Relaxed crystal structures

Li5InO4 (Pmmn), relaxed in r2SCAN:
{"group": "Pmmn", "origin": 2, "cell": {"a": 6.497, "b": 6.913, "c": 4.721}, "sites": [["Li", "2a", 0.25, 0.25, 0.2379], ["Li", "8g", 0.0078, 0.559, 0.246], ["In", "2b", 0.25, 0.75, 0.7685], ["O", "4e", 0.25, 0.0011, 0.0064], ["O", "4f", 0.01, 0.25, 0.47]]}

Li5BO4 (Pmmn), relaxed in r2SCAN:
{"group": "Pmmn", "origin": 2, "cell": {"a": 5.877, "b": 5.987, "c": 4.507}, "sites": [["Li", "2a", 0.25, 0.25, 0.1756], ["Li", "8g", 0.0097, 0.5512, 0.2584], ["B", "2b", 0.25, 0.75, 0.7796], ["O", "4e", 0.25, 0.9599, 0.9681], ["O", "4f", 0.9641, 0.25, 0.4052]]}

LiBe4BN4 (Pmmn), relaxed in r2SCAN:
{"group": "Pmmn", "origin": 2, "cell": {"a": 5.623, "b": 5.766, "c": 4.138}, "sites": [["Li", "2a", 0.25, 0.25, 0.1945], ["Be", "8g", 0.0069, 0.5405, 0.251], ["B", "2b", 0.25, 0.75, 0.7503], ["N", "4e", 0.25, 0.975, 0.969], ["N", "4f", 0.9803, 0.25, 0.4604]]}

Be3N2 (Pmma), relaxed in r2SCAN:
{"group": "Pmma", "cell": {"a": 5.726, "b": 2.805, "c": 4.156}, "sites": [["Be", "2e", 0.25, 0, 0.2309], ["Be", "4j", 0.041, 0.5, 0.7495], ["N", "2a", 0, 0, 0], ["N", "2f", 0.25, 0.5, 0.4595]]}

Be5SiC2N2 (Pmmn), relaxed in r2SCAN:
{"group": "Pmmn", "origin": 2, "cell": {"a": 5.826, "b": 6.235, "c": 4.236}, "sites": [["Be", "2a", 0.25, 0.25, 0.2416], ["Be", "8g", 1.0041, 0.5594, 0.2365], ["Si", "2b", 0.25, 0.75, 0.7651], ["C", "4e", 0.25, -0.0027, -0.0068], ["N", "4f", -0.0017, 0.25, 0.4731]]}

ZnBe5N4 (Pmmn), relaxed in r2SCAN:
{"group": "Pmmn", "origin": 2, "cell": {"a": 5.682, "b": 6.457, "c": 4.272}, "sites": [["Be", "2a", 0.25, 0.25, 0.2941], ["Be", "8g", 0.9982, 0.567, 0.2256], ["Zn", "2b", 0.25, 0.75, 0.7554], ["N", "4e", 0.25, 0.0151, 0.0239], ["N", "4f", 0.0163, 0.25, 0.5156]]}

Li4AlBO2N2 (Pmmn), relaxed in r2SCAN:
{"group": "Pmmn", "origin": 2, "cell": {"a": 7.382, "b": 5.704, "c": 4.892}, "sites": [["Al", "2a", 0.25, 0.25, 0.2511], ["Li", "8g", -0.056, 0.5143, 0.2786], ["B", "2b", 0.25, 0.75, 1.0454], ["N", "4e", 0.25, 0.9833, 1.0289], ["O", "4f", 1.0526, 0.25, 0.4491]]}

Li4BeSiO2N2 (Pmmn), relaxed in r2SCAN:
{"group": "Pmmn", "origin": 2, "cell": {"a": 6.963, "b": 5.879, "c": 4.778}, "sites": [["Si", "2a", 0.25, 0.25, 0.2499], ["Li", "8g", -0.0509, 0.5172, 0.2622], ["Be", "2b", 0.25, 0.75, 1.0882], ["N", "4e", 0.25, 1.0049, 1.0553], ["O", "4f", 0.0554, 0.25, 0.4512]]}

Be2BCN (Pmmn), relaxed in r2SCAN:
{"group": "Pmmn", "origin": 2, "cell": {"a": 6.119, "b": 5.455, "c": 4.345}, "sites": [["B", "2a", 0.25, 0.25, 0.2718], ["Be", "8g", 0.9649, 0.5105, 0.2669], ["B", "2b", 0.25, 0.75, 0.0808], ["C", "4e", 0.25, 0.0072, 0.0369], ["N", "4f", 0.035, 0.25, 0.4701]]}

Li2BON (Pmmn), relaxed in r2SCAN:
{"group": "Pmmn", "origin": 2, "cell": {"a": 6.821, "b": 5.361, "c": 4.75}, "sites": [["B", "2a", 0.25, 0.25, 0.2793], ["Li", "8g", 0.9514, 0.5147, 0.2637], ["B", "2b", 0.25, 0.75, 0.0914], ["N", "4e", 0.25, -0.0009, 0.0705], ["O", "4f", 0.0729, 0.25, 0.443]]}

Li2BeO2 (Pmma), relaxed in r2SCAN:
{"group": "Pmma", "cell": {"a": 5.854, "b": 2.89, "c": 4.485}, "sites": [["Li", "4i", 0.0559, 0, 0.2603], ["Be", "2f", 0.25, 0.5, 0.804], ["O", "2b", 0, 0.5, 0], ["O", "2e", 0.25, 0, 0.6082]]}

Li5BO4 (Pbca), relaxed in r2SCAN:
{"group": "Pbca", "cell": {"a": 4.882, "b": 14.941, "c": 8.517}, "sites": [["Li", "8c", 0.0812, 0.0035, 0.1623], ["Li", "8c", 0.084, 0.5644, 0.9485], ["Li", "8c", 0.0847, 0.6401, 0.2028], ["Li", "8c", 0.0929, 0.2485, 0.5758], ["Li", "8c", 0.0988, 0.1717, 0.8275], ["B", "8c", 0.182, 0.6251, 0.4598], ["O", "8c", 0.1207, 0.1203, 0.047], ["O", "8c", 0.192, 0.0478, 0.3752], ["O", "8c", 0.2269, 0.2097, 0.3768], ["O", "8c", 0.2282, 0.1271, 0.6289]]}

Li5BO4 (Pbca), relaxed in r2SCAN:
{"group": "Pbca", "cell": {"a": 8.657, "b": 8.362, "c": 8.727}, "sites": [["Li", "8c", 0.121, 0.3965, 0.1631], ["Li", "8c", 0.1207, 0.1423, 0.4003], ["Li", "8c", 0.393, 0.3361, 0.1138], ["Li", "8c", 0.3837, 0.0832, 0.3597], ["Li", "8c", 0.3471, 0.3585, 0.3805], ["B", "8c", 0.1447, 0.1146, 0.1349], ["O", "8c", 0.2358, 0.013, 0.0265], ["O", "8c", 0.0308, 0.2232, 0.0508], ["O", "8c", 0.0521, 0.0052, 0.2422], ["O", "8c", 0.2451, 0.2161, 0.2351]]}
